Relaxed structures: Rh(111) on Sr2TiO4(001) (K2NiF4 structure)

The metal film is strained to fit the substrate, and the learned potential PET-MAD placed it. DFT then relaxed the substrate's upper half and the film's two nearest planes, with the rest of the film rigid.

The substrate's slab alone (40 O, 20 Sr and 10 Ti atoms), relaxed in r2SCAN+rVV10:
70
Lattice="3.875 3.875 0 -7.7499 11.6249 0 0 0 30.5518" pbc="T T F"
O 0.001 0.003 5.5
O 0.001 3.878 5.5
O -3.874 7.753 5.5
O 0.001 7.753 5.5
O -3.874 11.628 5.5
Sr 1.934 1.934 5.659
Sr -1.941 5.809 5.659
Sr 1.934 5.809 5.659
Sr -5.816 9.684 5.659
Sr -1.941 9.684 5.659
Ti -0.001 3.873 7.447
Ti 3.874 3.873 7.447
Ti -3.876 7.748 7.447
Ti -0.001 7.748 7.447
Ti -3.876 11.623 7.447
O -0.004 1.936 7.457
O -1.939 3.872 7.456
O 1.936 3.872 7.456
O -0.004 5.811 7.457
O -1.939 7.747 7.456
O -3.879 9.686 7.457
O -0.004 9.686 7.457
O -5.814 11.622 7.456
O -1.939 11.622 7.456
O -3.879 13.561 7.457
Sr 1.938 1.937 9.307
Sr -1.937 5.812 9.307
Sr 1.938 5.812 9.307
Sr -5.812 9.687 9.307
Sr -1.937 9.687 9.307
O 0 0 9.466
O 0 3.875 9.466
O -3.875 7.75 9.466
O 0 7.75 9.466
O -3.875 11.625 9.466
O 1.937 1.938 11.768
O -1.938 5.813 11.768
O 1.937 5.813 11.768
O -5.813 9.688 11.768
O -1.938 9.688 11.768
Sr 0 0 11.917
Sr 0 3.875 11.917
Sr -3.875 7.75 11.917
Sr 0 7.75 11.917
Sr -3.875 11.625 11.917
O 0 1.938 13.768
Ti 1.938 1.937 13.778
O -1.938 3.876 13.768
O 1.937 3.875 13.768
O -3.875 5.813 13.768
Ti -1.937 5.812 13.778
O 0 5.812 13.768
Ti 1.938 5.812 13.778
O -1.938 7.75 13.768
Ti -5.812 9.687 13.778
O -3.875 9.688 13.768
Ti -1.937 9.687 13.778
O -5.813 11.625 13.768
O -1.938 11.625 13.767
O -3.875 13.562 13.768
Sr 0 -0.001 15.554
Sr 0 3.874 15.554
Sr -3.875 7.749 15.554
Sr 0 7.749 15.554
Sr -3.875 11.624 15.554
O 1.937 1.939 15.723
O -1.938 5.814 15.723
O 1.937 5.814 15.723
O -5.813 9.689 15.723
O -1.938 9.689 15.723

The strained film alone (48 Rh atoms), relaxed in r2SCAN+rVV10:
48
Lattice="3.875 3.875 0 -7.7499 11.6249 0 0 0 30.5518" pbc="T T F"
Rh -0.424 2.45 18.088
Rh 1.514 4.387 18.088
Rh -1.07 5.033 18.088
Rh -3.653 5.679 18.088
Rh 0.868 6.971 18.088
Rh -1.715 7.616 18.088
Rh -4.299 8.262 18.088
Rh -2.361 10.2 18.088
Rh -4.945 10.846 18.088
Rh -7.528 11.491 18.088
Rh -3.007 12.783 18.088
Rh -5.59 13.429 18.088
Rh 0.666 1.356 20.241
Rh 2.604 3.294 20.241
Rh 0.021 3.94 20.241
Rh -2.563 4.585 20.241
Rh 1.958 5.877 20.241
Rh -0.625 6.523 20.241
Rh -3.208 7.169 20.241
Rh -1.271 9.106 20.241
Rh -3.854 9.752 20.241
Rh -6.438 10.398 20.241
Rh -1.917 11.69 20.241
Rh -4.5 12.335 20.241
Rh 1.115 2.846 22.394
Rh -1.469 3.492 22.394
Rh 3.052 4.783 22.394
Rh 0.469 5.429 22.394
Rh -2.114 6.075 22.394
Rh -0.177 8.012 22.394
Rh -2.76 8.658 22.394
Rh -5.344 9.304 22.394
Rh -0.823 10.596 22.394
Rh -3.406 11.242 22.394
Rh -5.989 11.887 22.394
Rh -4.052 13.825 22.394
Rh -0.392 2.415 24.581
Rh 1.545 4.353 24.581
Rh -1.038 4.999 24.581
Rh -3.621 5.645 24.581
Rh 0.899 6.936 24.581
Rh -1.684 7.582 24.581
Rh -4.267 8.228 24.581
Rh -2.33 10.165 24.581
Rh -4.913 10.811 24.581
Rh -7.496 11.457 24.581
Rh -2.976 12.749 24.581
Rh -5.559 13.394 24.581
